Relaxed crystal structures

Na2PtTe2 (Immm), relaxed in r2SCAN+rVV10:
{"group": "Immm", "cell": {"a": 3.878, "b": 7.541, "c": 9.2}, "sites": [["Pt", "2a", 0, 0, 0], ["Te", "4h", 0.5, 0.2377, 0], ["Na", "4j", 0, 0.5, 0.2154]]}

Na2PtTe2 (Immm), relaxed in r2SCAN+rVV10:
{"group": "Immm", "cell": {"a": 3.983, "b": 5.043, "c": 13.607}, "sites": [["Na", "4i", 0, 0, 0.3642], ["Pt", "2b", 0, 0.5, 0.5], ["Te", "4i", 0, 0, 0.1276]]}

K2PdTe2 (Immm), relaxed in r2SCAN+rVV10:
{"group": "Immm", "cell": {"a": 4.056, "b": 5.683, "c": 14.735}, "sites": [["K", "4i", 0, 0, 0.3575], ["Pd", "2b", 0, 0.5, 0.5], ["Te", "4i", 0, 0, 0.1167]]}

Rb2PdTe2 (Immm), relaxed in r2SCAN+rVV10:
{"group": "Immm", "cell": {"a": 4.083, "b": 6, "c": 15.073}, "sites": [["Rb", "4i", 0, 0, 0.3583], ["Pd", "2b", 0, 0.5, 0.5], ["Te", "4i", 0, 0, 0.1136]]}

RbKPdTe2 (Imm2), relaxed in r2SCAN+rVV10:
{"group": "Imm2", "cell": {"a": 4.071, "b": 5.857, "c": 14.911}, "sites": [["K", "2a", 0, 0, 0.3567], ["Rb", "2a", 0, 0, 0.6409], ["Pd", "2b", 0, 0.5, 0.4994], ["Te", "2a", 0, 0, 0.1146], ["Te", "2a", 0, 0, 0.8845]]}

RbKPdTe2 (Imm2), relaxed in r2SCAN+rVV10:
{"group": "Imm2", "cell": {"a": 4.012, "b": 7.983, "c": 10.408}, "sites": [["Pd", "2a", 0, 0, 0], ["Te", "4d", 0, 0.7189, 0.4999], ["K", "2b", 0, 0.5, 0.2023], ["Rb", "2b", 0, 0.5, 0.8017]]}

RbKPdTe2 (Pmmn), relaxed in r2SCAN+rVV10:
{"group": "Pmmn", "origin": 1, "cell": {"a": 4.011, "b": 7.961, "c": 10.402}, "sites": [["Pd", "2a", 0, 0, 0.7577], ["Te", "4e", 0, 0.7196, 0.2423], ["K", "2b", 0, 0.5, 0.9503], ["Rb", "2b", 0, 0.5, 0.5496]]}
